Relaxed point defects in Si2BP (I212121)

Each is one defect in a periodic cell, named by the atoms that it adds and removes. Nearby atoms may have rearranged, and its site needn't be the most stable one. Unless it was free, the lattice is the bulk crystal's, which may come from another functional.

One interstitial B atom (B17P16Si32, charge -1), relaxed in r2SCAN:
65
Lattice="-9.9971 0 0 -4.9986 0 9.8856 -4.9986 9.9664 0" pbc="T T T"
P -3.691 2.625 0.012
P -8.765 2.732 0.011
B -6.947 6.993 0.82
Si -5.06 6.237 1.085
B -7.489 8.673 1.068
Si -10.018 1.256 1.243
B -7.442 3.68 1.191
B -2.526 3.744 1.195
Si -10.013 6.277 1.241
B -12.499 8.723 1.177
Si -4.974 1.198 1.278
Si -8.408 5.06 2.39
Si -13.501 9.951 2.449
Si -6.513 2.444 2.497
Si -11.528 2.503 2.475
Si -13.557 5.019 2.454
Si -11.546 7.465 2.474
Si -8.459 9.872 2.486
Si -6.641 7.36 2.658
Si -9.967 3.763 3.627
B -12.497 1.229 3.734
Si -5.024 3.736 3.698
B -12.527 6.224 3.746
Si -15.01 8.687 3.656
Si -10.016 8.665 3.713
B -7.501 1.199 3.754
B -7.57 6.162 3.918
P -11.265 0.201 4.926
P -8.747 2.266 4.903
P -3.746 2.276 4.94
P -11.268 5.19 4.936
P -13.754 7.243 4.946
P -6.261 0.198 4.968
P -6.245 5.181 5.03
P -8.811 7.209 5.026
B -10.002 1.232 6.077
B -5.001 1.248 6.121
Si -7.499 3.705 6.22
Si -12.492 3.756 6.236
B -14.962 6.234 6.187
B -10.059 6.185 6.19
Si -12.51 8.697 6.238
Si -7.524 8.715 6.207
Si -9.045 0.026 7.388
Si -4.029 0.014 7.406
Si -10.974 2.446 7.384
Si -5.97 2.493 7.423
Si -9.027 4.924 7.429
Si -16 7.489 7.409
Si -13.951 5.043 7.526
Si -11.021 7.433 7.471
Si -7.464 1.209 8.607
Si -12.541 1.282 8.628
Si -7.5 6.21 8.607
B -9.896 3.575 8.679
B -15.002 3.76 8.709
B -9.972 8.715 8.663
B -15.126 8.844 8.656
Si -12.405 6.247 8.885
P -11.121 4.541 9.813
P -18.705 7.701 9.841
P -13.939 7.804 9.799
P -11.222 9.736 9.829
P -16.266 4.772 9.884
P -16.312 9.807 9.88

One interstitial B atom (B17P16Si32, charge -3), loosely relaxed in r2SCAN:
65
Lattice="-9.9971 0 0 -4.9986 0 9.8856 -4.9986 9.9664 0" pbc="T T T"
P -3.755 2.724 0.022
P -6.436 4.596 0.02
P -6.285 9.704 0.018
B -12.353 8.849 1.142
B -7.656 3.595 1.177
B -2.469 3.71 1.183
B -6.043 5.984 1.166
B -7.591 8.729 1.198
Si -10.054 1.19 1.287
Si -4.99 1.288 1.283
Si -10.016 6.231 1.274
Si -4.376 6.777 1.574
Si -6.772 7.318 2.405
Si -13.461 9.961 2.435
Si -3.517 0.007 2.498
Si -11.544 2.468 2.488
Si -6.582 2.472 2.462
Si -8.521 4.945 2.467
Si -13.364 4.958 2.491
Si -11.535 7.475 2.463
Si -14.894 8.397 3.346
Si -5.055 3.808 3.608
Si -10.03 3.717 3.7
Si -10.021 8.701 3.7
B -12.527 1.248 3.773
B -7.519 1.226 3.776
B -12.393 6.169 3.81
B -7.635 6.203 3.832
P -11.276 0.182 4.9
P -8.778 2.253 4.945
P -3.8 2.302 4.904
P -6.301 5.218 4.944
P -13.722 7.18 4.882
P -6.27 0.205 4.961
P -11.216 5.18 5.023
P -8.821 7.234 5.003
B -10.04 1.226 6.132
B -5.021 1.27 6.12
B -15.002 6.232 6.104
Si -12.526 3.742 6.227
Si -7.547 3.753 6.236
B -10.025 6.22 6.225
Si -12.52 8.682 6.207
Si -7.518 8.741 6.191
Si -4.043 0.019 7.393
Si -11.006 2.487 7.421
Si -6.03 2.482 7.416
Si -14.048 5 7.424
Si -15.985 7.475 7.379
Si -14.025 9.956 7.389
Si -9.059 4.997 7.506
Si -11.016 7.443 7.493
Si -12.515 1.235 8.627
Si -17.468 6.24 8.634
Si -7.513 1.211 8.65
B -15.03 3.729 8.679
Si -12.523 6.184 8.705
B -14.997 8.726 8.661
B -9.997 8.757 8.69
B -10.044 3.731 8.758
P -18.539 7.903 9.765
P -16.157 9.824 9.844
P -13.868 2.63 9.87
P -16.243 4.752 9.878
P -13.81 7.709 9.877

One interstitial B atom (B17P16Si32, charge +2, atomic moments summing to 0.4 μB), loosely relaxed in r2SCAN:
65
Lattice="-9.9971 0 0 -4.9986 0 9.8856 -4.9986 9.9664 0" pbc="T T T"
P -3.727 2.701 0.008
P -6.011 9.586 0.084
Si -4.941 6.388 1.128
B -12.45 8.727 1.119
Si -4.977 1.221 1.242
Si -9.954 1.321 1.248
B -7.464 3.751 1.182
B -2.521 3.775 1.169
B -7.533 8.685 1.169
Si -10.001 6.221 1.251
B -5.865 8.111 1.582
Si -8.403 0.045 2.384
Si -11.54 2.515 2.448
Si -13.523 5.045 2.437
Si -11.508 7.476 2.447
Si -6.504 2.473 2.453
Si -8.49 4.964 2.457
Si -8.476 9.927 2.544
Si -7.136 7.802 3.024
Si -15.013 8.753 3.519
B -7.477 1.223 3.748
B -12.482 1.26 3.745
Si -10.002 3.721 3.67
Si -5.007 3.744 3.654
B -12.49 6.23 3.711
Si -10.031 8.684 3.733
B -7.606 6.11 3.89
P -13.759 7.254 4.832
P -11.228 0.226 4.916
P -8.732 2.252 4.916
P -3.743 2.286 4.911
P -11.26 5.189 4.928
P -6.243 0.229 4.954
P -6.243 5.161 4.985
P -8.828 7.205 5.05
B -9.969 1.252 6.117
B -4.981 1.262 6.101
B -14.973 6.248 6.06
Si -12.496 3.734 6.181
Si -7.514 3.678 6.234
B -10.058 6.177 6.171
Si -17.471 8.716 6.19
Si -12.511 8.715 6.161
Si -3.985 0.023 7.372
Si -10.97 2.499 7.399
Si -5.934 2.45 7.445
Si -14.005 5 7.372
Si -9.017 4.952 7.422
Si -15.921 7.47 7.36
Si -11 7.458 7.404
Si -13.988 9.95 7.409
Si -17.403 6.178 8.535
Si -12.47 1.244 8.606
Si -7.485 1.217 8.641
Si -12.491 6.209 8.609
B -9.887 8.668 8.597
B -14.971 3.745 8.668
B -9.985 3.73 8.703
B -14.965 8.705 8.672
P -18.576 7.676 9.735
P -16.195 9.742 9.842
P -13.702 2.746 9.856
P -16.222 4.749 9.857
P -11.228 4.79 9.884
P -13.747 7.655 9.862

One interstitial B atom (B17P16Si32, charge -2, atomic moments summing to 0.3 μB), loosely relaxed in r2SCAN:
65
Lattice="-9.9971 0 0 -4.9986 0 9.8856 -4.9986 9.9664 0" pbc="T T T"
P -3.754 2.731 0.023
P -6.446 4.622 0.016
P -6.285 9.707 0.02
B -6.025 6.009 1.147
B -12.353 8.844 1.144
B -7.652 3.605 1.183
B -2.472 3.711 1.182
B -7.591 8.726 1.195
Si -10.048 1.196 1.282
Si -4.99 1.292 1.276
Si -10.014 6.233 1.27
Si -4.358 6.786 1.589
Si -6.776 7.321 2.411
Si -13.464 9.954 2.44
Si -3.522 0.006 2.496
Si -11.549 2.465 2.49
Si -6.582 2.468 2.467
Si -8.532 4.94 2.475
Si -13.365 4.952 2.5
Si -11.531 7.474 2.47
Si -14.895 8.397 3.353
Si -5.049 3.785 3.622
Si -10.032 3.704 3.704
Si -10.018 8.697 3.703
B -7.525 1.223 3.775
B -2.539 1.248 3.772
B -12.396 6.168 3.813
B -7.637 6.197 3.831
P -11.282 0.185 4.9
P -8.779 2.25 4.948
P -3.802 2.302 4.911
P -6.306 5.212 4.949
P -13.715 7.185 4.891
P -6.273 0.204 4.959
P -11.212 5.176 5.025
P -8.814 7.235 5.007
B -10.041 1.225 6.13
B -5.022 1.265 6.12
B -15.002 6.23 6.102
Si -12.526 3.736 6.22
Si -7.55 3.745 6.231
B -10.019 6.22 6.222
Si -12.518 8.684 6.207
Si -7.515 8.737 6.187
Si -4.041 0.013 7.391
Si -11.003 2.489 7.423
Si -6.029 2.481 7.416
Si -14.052 4.99 7.413
Si -15.98 7.475 7.378
Si -14.026 9.957 7.388
Si -9.053 4.996 7.503
Si -11.013 7.446 7.489
Si -12.52 1.24 8.619
Si -7.523 1.22 8.648
Si -17.47 6.243 8.627
B -15.026 3.724 8.68
Si -12.546 6.196 8.677
B -14.997 8.726 8.66
B -9.995 8.752 8.691
B -10.042 3.737 8.756
P -18.537 7.896 9.769
P -16.16 9.826 9.846
P -13.856 2.636 9.874
P -16.243 4.755 9.88
P -13.805 7.707 9.876

One interstitial P atom (B16P17Si32, charge +1), loosely relaxed in r2SCAN:
65
Lattice="-9.9971 0 0 -4.9986 0 9.8856 -4.9986 9.9664 0" pbc="T T T"
P -3.728 2.71 0.021
P -11.397 4.864 0.035
P -6.055 4.854 0
P -8.724 7.596 0.022
P -13.728 7.775 0.019
P -11.078 9.618 0.009
P -6.362 9.633 0.031
P -7.815 2.428 0.44
B -2.531 3.743 1.216
B -7.541 8.621 1.215
B -12.436 8.724 1.189
Si -10.201 1.125 1.282
Si -4.929 1.205 1.263
B -7.205 3.959 1.279
Si -10.001 6.194 1.27
Si -4.913 6.314 1.287
Si -8.46 0.024 2.44
Si -6.404 2.443 2.547
Si -11.562 2.502 2.52
Si -13.466 5.001 2.508
Si -8.445 4.989 2.498
Si -11.504 7.465 2.507
Si -6.506 7.46 2.505
Si -8.453 9.933 2.504
Si -9.982 3.713 3.668
Si -4.949 3.755 3.737
Si -14.973 8.729 3.683
Si -9.982 8.708 3.706
B -12.495 1.24 3.79
B -7.478 1.241 3.756
B -12.469 6.223 3.783
B -7.481 6.236 3.788
P -8.735 2.255 4.918
P -13.723 7.259 4.942
P -11.23 0.228 4.972
P -6.228 0.208 4.972
P -3.731 2.256 4.979
P -11.231 5.19 4.976
P -6.235 5.204 4.965
P -8.73 7.259 4.967
B -9.952 1.24 6.122
B -14.965 6.241 6.124
B -9.982 6.226 6.137
B -4.969 1.257 6.159
Si -7.537 3.752 6.16
Si -17.486 8.734 6.248
Si -12.474 8.709 6.217
Si -12.49 3.709 6.253
Si -10.896 2.492 7.412
Si -6.07 2.473 7.362
Si -14.027 4.995 7.422
Si -8.995 5 7.419
Si -15.955 7.459 7.422
Si -10.96 7.464 7.436
Si -13.995 9.933 7.421
Si -4.001 0.049 7.502
Si -12.234 1.091 8.639
B -15.299 3.964 8.598
Si -7.547 6.308 8.638
Si -7.513 1.202 8.661
B -9.928 3.74 8.696
Si -12.456 6.178 8.658
B -14.899 8.624 8.7
B -10.017 8.744 8.732
P -14.687 2.418 9.444

One interstitial P atom (B16P17Si32, charge +3), loosely relaxed in r2SCAN:
65
Lattice="-9.9971 0 0 -4.9986 0 9.8856 -4.9986 9.9664 0" pbc="T T T"
B -7.52 8.76 1.138
Si -4.974 1.259 1.219
B -7.493 3.745 1.159
B -2.498 3.751 1.167
Si -10.086 6.324 1.163
Si -4.927 6.279 1.178
B -12.499 8.762 1.166
Si -10.018 1.257 1.254
Si -8.79 4.981 2.447
Si -6.514 7.581 2.421
Si -8.492 0.015 2.451
Si -3.488 0.012 2.47
Si -6.497 2.443 2.492
Si -11.551 2.48 2.455
Si -13.461 4.987 2.457
P -6.569 5.115 2.47
Si -11.556 7.508 2.463
B -12.481 1.222 3.745
Si -4.943 3.693 3.702
B -12.484 6.227 3.733
Si -14.961 8.714 3.708
Si -10.016 8.733 3.65
B -7.504 1.231 3.756
Si -10.073 3.655 3.759
B -7.531 6.24 3.772
P -11.239 0.215 4.936
P -6.244 0.227 4.941
P -8.734 2.252 4.946
P -13.719 7.246 4.925
P -8.786 7.275 4.94
P -3.712 2.228 4.951
P -11.265 5.213 4.951
P -6.196 5.172 5.043
B -9.996 1.238 6.118
B -4.997 1.251 6.111
B -10.012 6.228 6.111
B -14.972 6.267 6.131
Si -12.504 3.742 6.205
Si -7.522 3.726 6.238
Si -17.488 8.737 6.2
Si -12.499 8.737 6.195
Si -9.027 0.008 7.4
Si -4.044 0.017 7.395
Si -10.981 2.49 7.393
Si -5.965 2.488 7.406
Si -14.03 4.983 7.403
Si -9.036 5.005 7.401
Si -15.973 7.493 7.409
Si -10.974 7.497 7.391
Si -12.488 1.242 8.603
Si -7.493 1.241 8.596
Si -7.501 6.234 8.59
Si -12.507 6.256 8.569
B -9.967 3.713 8.658
B -15.004 3.757 8.677
B -14.995 8.742 8.679
B -9.995 8.741 8.667
P -16.266 4.767 9.846
P -11.193 4.785 9.77
P -18.711 7.766 9.828
P -13.779 2.718 9.858
P -8.722 2.718 9.866
P -13.743 7.722 9.852
P -16.245 9.762 9.867
P -11.24 9.759 9.853

One interstitial P atom (B16P17Si32, charge -1), loosely relaxed in r2SCAN:
65
Lattice="-9.9971 0 0 -4.9986 0 9.8856 -4.9986 9.9664 0" pbc="T T T"
P -3.75 2.721 0.003
P -11.369 4.845 0.002
P -8.743 7.596 0.005
P -13.748 7.781 0.002
P -6.397 9.651 0.015
P -7.824 2.289 0.515
B -2.548 3.764 1.195
B -7.566 8.633 1.201
B -12.457 8.758 1.166
Si -10.273 1.159 1.271
Si -4.952 1.232 1.254
B -7.202 3.905 1.281
Si -10.02 6.194 1.26
Si -4.952 6.307 1.257
Si -8.476 0.122 2.358
Si -11.606 2.522 2.502
Si -6.387 2.518 2.542
Si -13.486 5.018 2.486
Si -8.453 4.974 2.455
Si -11.518 7.498 2.472
Si -6.513 7.483 2.485
Si -8.475 9.953 2.488
Si -10.005 3.72 3.637
Si -14.956 8.766 3.649
B -7.476 1.279 3.725
Si -4.924 3.746 3.749
Si -10.002 8.731 3.691
B -12.51 1.25 3.787
B -12.477 6.247 3.753
B -7.494 6.242 3.755
P -11.243 0.232 4.948
P -6.247 0.24 4.945
P -8.765 2.258 4.87
P -11.242 5.214 4.946
P -6.251 5.211 4.939
P -13.741 7.272 4.925
P -8.74 7.278 4.948
P -3.723 2.267 4.993
B -9.968 1.25 6.095
Si -7.586 3.762 6.116
B -14.989 6.241 6.12
B -10.004 6.254 6.127
B -5.005 1.29 6.154
Si -12.483 3.732 6.24
Si -12.487 8.742 6.193
Si -17.524 8.782 6.248
Si -6.126 2.525 7.322
Si -10.893 2.516 7.382
Si -14.05 4.985 7.414
Si -9.018 5.02 7.401
Si -15.981 7.48 7.399
Si -10.98 7.506 7.413
Si -14.016 9.953 7.404
Si -4.032 0.146 7.551
Si -12.208 1.135 8.617
Si -7.532 1.231 8.634
B -15.293 3.903 8.575
Si -12.472 6.195 8.62
Si -7.549 6.305 8.627
B -9.945 3.76 8.684
B -14.905 8.63 8.683
B -10.024 8.774 8.724
P -14.673 2.298 9.371
P -11.123 4.845 9.861
P -16.077 9.637 9.866

One interstitial P atom (B16P17Si32, charge -3), loosely relaxed in r2SCAN:
65
Lattice="-9.9971 0 0 -4.9986 0 9.8856 -4.9986 9.9664 0" pbc="T T T"
B -2.491 3.744 1.142
B -12.605 8.676 1.088
B -7.394 8.683 1.097
Si -9.986 1.228 1.226
B -7.493 3.709 1.167
Si -10.003 6.216 1.24
Si -5.017 6.226 1.233
Si -5.002 1.189 1.273
Si -3.253 0.084 2.28
Si -11.678 7.339 2.302
Si -11.514 2.5 2.413
Si -13.469 4.985 2.431
Si -8.476 4.956 2.442
Si -13.472 9.937 2.449
Si -6.518 2.469 2.455
Si -6.53 7.461 2.47
P -10.253 8.986 2.489
B -12.455 1.259 3.734
Si -9.997 3.723 3.658
Si -4.98 3.714 3.661
B -7.482 6.179 3.737
Si -15.005 8.72 3.678
B -7.507 1.24 3.752
B -12.511 6.252 3.762
Si -9.441 9.111 4.448
P -11.232 0.243 4.939
P -3.753 2.25 4.907
P -8.75 2.269 4.913
P -11.286 5.189 4.906
P -6.241 5.178 4.918
P -13.763 7.257 4.93
P -8.702 7.05 5.014
P -6.365 0.294 5.082
B -9.979 1.246 6.121
B -10.03 6.139 6.121
B -15.006 6.223 6.119
Si -7.543 8.716 6.112
B -5.03 1.308 6.181
Si -12.509 3.725 6.176
Si -7.504 3.74 6.184
Si -12.534 8.729 6.227
Si -9.036 0.004 7.433
Si -4.026 0 7.364
Si -10.987 2.487 7.391
Si -5.994 2.533 7.435
Si -14.019 4.984 7.394
Si -9.04 4.956 7.401
Si -10.995 7.45 7.356
Si -15.995 7.502 7.384
Si -12.504 1.229 8.595
Si -7.513 1.264 8.64
Si -12.503 6.233 8.614
Si -7.508 6.227 8.593
B -9.994 8.706 8.593
B -14.985 3.747 8.688
B -9.998 3.734 8.675
B -15 8.715 8.696
P -16.242 4.751 9.836
P -8.822 7.689 9.79
P -16.271 9.716 9.848
P -11.196 9.712 9.785
P -13.746 2.708 9.854
P -8.782 2.743 9.858
P -11.257 4.743 9.852
P -13.741 7.704 9.875

Si in place of one B atom (B15P16Si33, charge +1), loosely relaxed in r2SCAN:
64
Lattice="-9.9971 0 0 -4.9986 0 9.8856 -4.9986 9.9664 0" pbc="T T T"
P -8.764 2.723 0.021
P -3.746 2.725 0.007
P -6.246 4.792 0.019
P -13.745 7.701 0.002
P -8.749 7.669 0.031
P -6.227 9.743 0.009
Si -5 1.249 1.227
B -7.494 3.742 1.188
B -2.494 3.741 1.187
B -12.493 8.719 1.184
B -7.493 8.717 1.185
Si -9.997 1.253 1.276
Si -10.002 6.222 1.271
Si -4.994 6.244 1.27
Si -6.491 2.498 2.439
Si -8.513 9.956 2.438
Si -8.472 0.006 2.463
Si -11.53 2.487 2.466
Si -13.478 4.985 2.472
Si -8.479 4.992 2.464
Si -11.525 7.472 2.468
Si -6.527 7.466 2.461
Si -10.01 3.755 3.646
Si -14.981 8.688 3.643
B -7.439 1.237 3.702
B -2.552 1.249 3.699
Si -4.996 3.739 3.678
B -12.491 6.228 3.747
Si -10.003 8.703 3.676
B -7.492 6.228 3.751
P -11.376 0.121 4.823
P -8.614 2.368 4.821
P -6.236 0.228 4.937
P -3.755 2.266 4.932
P -11.248 5.205 4.944
P -6.229 5.229 4.945
P -8.762 7.23 4.932
P -13.741 7.253 4.936
B -4.996 1.247 6.124
B -9.993 6.207 6.126
B -14.995 6.251 6.13
Si -10.002 1.25 6.17
Si -12.542 3.776 6.183
Si -7.459 3.781 6.205
Si -12.455 8.696 6.177
Si -7.536 8.685 6.201
Si -4.032 0.001 7.402
Si -5.971 2.494 7.404
Si -14.04 5.003 7.415
Si -9.02 4.981 7.411
Si -15.983 7.478 7.414
Si -10.962 7.459 7.41
Si -11.111 2.643 7.561
Si -13.895 9.822 7.556
Si -12.498 6.226 8.623
Si -7.501 6.224 8.621
Si -12.539 1.226 8.655
Si -7.46 1.259 8.656
B -14.995 3.74 8.692
B -9.983 3.791 8.741
B -14.997 8.665 8.741
B -9.989 8.72 8.689
P -16.246 4.763 9.878
P -16.245 9.738 9.876

B in place of one Si atom (B17P16Si31, charge -1), relaxed in r2SCAN:
64
Lattice="-9.9971 0 0 -4.9986 0 9.8856 -4.9986 9.9664 0" pbc="T T T"
P -8.72 7.724 0.004
P -8.873 2.582 0.097
P -6.134 9.884 0.096
B -9.999 1.248 1.214
B -7.558 3.694 1.18
B -2.454 3.693 1.189
B -12.544 8.764 1.195
B -7.444 8.764 1.187
Si -5.004 1.252 1.256
Si -5.004 6.212 1.252
Si -10.004 6.256 1.254
Si -8.648 0.13 2.336
Si -11.365 2.356 2.332
Si -3.478 0.001 2.468
Si -6.544 2.49 2.464
Si -13.464 4.954 2.452
Si -8.503 4.979 2.468
Si -11.55 7.501 2.455
Si -6.512 7.477 2.469
Si -10.018 3.708 3.647
Si -14.992 8.739 3.649
B -12.444 1.244 3.703
B -7.551 1.242 3.704
Si -5.003 3.728 3.659
B -12.499 6.227 3.731
B -7.5 6.227 3.733
Si -10.009 8.716 3.663
P -11.243 0.215 4.94
P -6.28 0.221 4.908
P -8.76 2.28 4.929
P -3.725 2.274 4.894
P -11.255 5.198 4.927
P -6.253 5.205 4.935
P -13.746 7.261 4.919
P -8.752 7.256 4.926
B -9.999 1.245 6.141
B -5 1.245 6.093
B -14.997 6.224 6.128
B -10.002 6.234 6.127
Si -12.501 3.742 6.193
Si -7.506 3.742 6.195
Si -17.499 8.726 6.197
Si -12.504 8.725 6.193
Si -9.01 0.003 7.424
Si -4.027 0.004 7.398
Si -11.004 2.489 7.423
Si -5.991 2.489 7.395
Si -14.023 4.962 7.425
Si -9.03 4.985 7.41
Si -15.985 7.473 7.412
Si -10.99 7.496 7.427
Si -7.472 1.231 8.645
Si -12.537 1.253 8.644
Si -12.505 6.224 8.619
Si -7.508 6.224 8.62
B -14.995 3.696 8.71
B -10.004 3.737 8.688
B -14.993 8.722 8.691
B -10.005 8.762 8.712
P -8.742 2.713 9.879
P -11.285 4.738 9.875
P -16.244 4.758 9.868
P -18.758 7.706 9.882
P -16.26 9.75 9.872

P in place of one B atom (B15P17Si32, charge +2), loosely relaxed in r2SCAN:
64
Lattice="-9.9971 0 0 -4.9986 0 9.8856 -4.9986 9.9664 0" pbc="T T T"
P -8.759 2.725 0.015
P -3.749 2.724 0.019
P -6.25 4.787 0.011
P -13.743 7.702 0.002
P -8.748 7.679 0.019
P -11.241 9.74 0
B -7.495 3.741 1.183
B -2.494 3.743 1.187
B -12.488 8.715 1.182
B -7.495 8.719 1.179
Si -5.001 1.249 1.256
Si -9.997 1.251 1.264
Si -10.004 6.225 1.266
Si -4.989 6.244 1.268
Si -8.471 0.002 2.452
Si -11.529 2.487 2.457
Si -6.511 2.507 2.455
Si -13.475 4.985 2.47
Si -8.475 4.99 2.461
Si -11.524 7.471 2.468
Si -6.537 7.467 2.459
Si -8.496 9.951 2.451
Si -10.023 3.762 3.639
Si -14.965 8.676 3.634
B -7.46 1.224 3.721
B -2.532 1.26 3.719
Si -4.998 3.74 3.675
B -12.489 6.226 3.747
B -7.495 6.227 3.75
Si -9.999 8.703 3.672
P -11.361 0.117 4.819
P -8.627 2.365 4.82
P -6.232 0.224 4.939
P -3.76 2.267 4.934
P -11.245 5.213 4.945
P -6.236 5.224 4.939
P -13.744 7.242 4.932
P -8.76 7.233 4.929
B -4.997 1.246 6.127
B -14.993 6.239 6.128
B -9.996 6.218 6.129
P -10.007 1.253 6.171
Si -12.537 3.775 6.169
Si -7.459 3.784 6.225
Si -12.459 8.694 6.16
Si -7.538 8.682 6.217
Si -5.967 2.496 7.41
Si -14.034 4.998 7.42
Si -9.019 4.994 7.414
Si -15.98 7.47 7.411
Si -10.971 7.464 7.419
Si -9.036 9.965 7.404
Si -13.889 9.836 7.543
Si -11.114 2.635 7.56
Si -12.5 6.227 8.623
Si -7.497 6.226 8.628
Si -12.536 1.21 8.659
Si -7.465 1.276 8.66
B -14.991 3.741 8.693
B -9.969 3.778 8.732
B -15.006 8.684 8.723
B -9.99 8.719 8.689
P -16.244 4.762 9.877
P -11.234 9.74 9.885

P in place of one B atom (B15P17Si32, charge -2), loosely relaxed in r2SCAN:
64
Lattice="-9.9971 0 0 -4.9986 0 9.8856 -4.9986 9.9664 0" pbc="T T T"
P -8.75 2.716 0.001
P -3.697 2.737 0.015
P -8.759 7.674 0.026
P -11.279 9.689 0.013
P -6.219 9.743 0.027
Si -4.996 1.244 1.199
B -7.501 3.735 1.185
B -12.481 3.78 1.201
B -12.528 8.688 1.201
B -7.503 8.708 1.195
Si -9.987 1.271 1.292
Si -10.002 6.244 1.28
Si -5.02 6.218 1.262
Si -6.459 2.499 2.421
Si -8.555 9.94 2.431
Si -8.472 0.002 2.466
Si -11.537 2.516 2.472
Si -13.487 5.014 2.488
Si -8.499 5.006 2.454
Si -11.552 7.476 2.486
Si -6.533 7.479 2.484
B -7.343 1.176 3.673
B -2.615 1.254 3.66
Si -10.043 3.808 3.705
Si -4.99 3.751 3.704
Si -10.025 8.689 3.716
Si -15.017 8.758 3.705
B -7.503 6.234 3.764
B -12.552 6.3 3.78
P -8.416 2.435 4.655
P -11.421 0.178 4.812
P -3.771 2.262 4.921
P -11.334 5.269 4.935
P -6.223 5.257 4.939
P -8.779 7.218 4.932
P -6.246 0.204 4.967
P -13.771 7.318 4.963
P -10.39 2.109 5.41
B -4.992 1.242 6.123
B -10.062 6.243 6.123
B -14.981 6.26 6.13
Si -12.455 3.685 6.232
Si -7.425 3.784 6.173
Si -7.531 8.693 6.175
Si -12.625 8.849 6.279
Si -5.975 2.476 7.414
Si -14.022 4.966 7.392
Si -9.044 4.964 7.362
Si -15.98 7.484 7.414
Si -11.044 7.516 7.409
Si -9.032 9.953 7.402
Si -9.169 0.101 7.608
Si -10.803 2.285 7.57
Si -12.501 1.185 8.648
Si -12.519 6.212 8.629
Si -7.51 6.207 8.601
Si -7.475 1.222 8.662
B -14.996 3.738 8.696
B -9.947 3.72 8.703
B -10.007 8.717 8.7
B -15.001 8.663 8.762
P -11.241 4.742 9.861
P -16.241 4.773 9.877
P -18.767 7.673 9.88

P in place of one B atom (B15P17Si32, charge -1, atomic moments summing to 0.3 μB), loosely relaxed in r2SCAN:
64
Lattice="-9.9971 0 0 -4.9986 0 9.8856 -4.9986 9.9664 0" pbc="T T T"
P -8.75 2.717 0.002
P -3.692 2.737 0.018
P -8.749 7.661 0.028
P -11.275 9.68 0.014
P -6.216 9.741 0.028
Si -5.001 1.246 1.194
B -7.508 3.741 1.186
B -12.482 3.785 1.198
B -12.528 8.686 1.2
B -7.503 8.709 1.191
Si -9.989 1.271 1.287
Si -10.007 6.241 1.278
Si -5.021 6.224 1.26
Si -6.464 2.502 2.417
Si -8.558 9.942 2.422
Si -11.544 2.514 2.461
Si -13.488 5.018 2.488
Si -8.511 5.001 2.465
Si -11.551 7.475 2.487
Si -6.536 7.481 2.481
Si -13.469 9.965 2.463
B -2.62 1.259 3.646
B -7.341 1.171 3.667
Si -10.046 3.783 3.696
Si -4.994 3.751 3.69
Si -15.008 8.749 3.689
Si -10.018 8.687 3.703
B -7.502 6.233 3.76
B -12.544 6.294 3.778
P -8.428 2.407 4.666
P -11.408 0.204 4.795
P -3.776 2.272 4.919
P -6.223 5.248 4.94
P -11.321 5.261 4.94
P -8.766 7.235 4.937
P -6.237 0.198 4.964
P -13.772 7.318 4.964
P -10.409 2.101 5.458
B -4.996 1.25 6.121
B -14.985 6.257 6.129
B -10.061 6.258 6.126
Si -12.455 3.682 6.232
Si -7.44 3.783 6.175
Si -7.518 8.717 6.191
Si -12.629 8.854 6.275
Si -5.98 2.482 7.411
Si -14.024 4.963 7.39
Si -9.051 4.972 7.367
Si -15.975 7.486 7.412
Si -11.049 7.525 7.412
Si -9.035 9.963 7.404
Si -9.16 0.099 7.633
Si -10.802 2.274 7.602
Si -12.515 6.207 8.619
Si -7.509 6.209 8.592
Si -12.505 1.181 8.652
Si -7.467 1.226 8.664
B -14.997 3.735 8.693
B -9.951 3.725 8.707
B -10.003 8.719 8.697
B -14.996 8.651 8.765
P -11.244 4.744 9.865
P -16.24 4.774 9.873
P -18.762 7.671 9.878
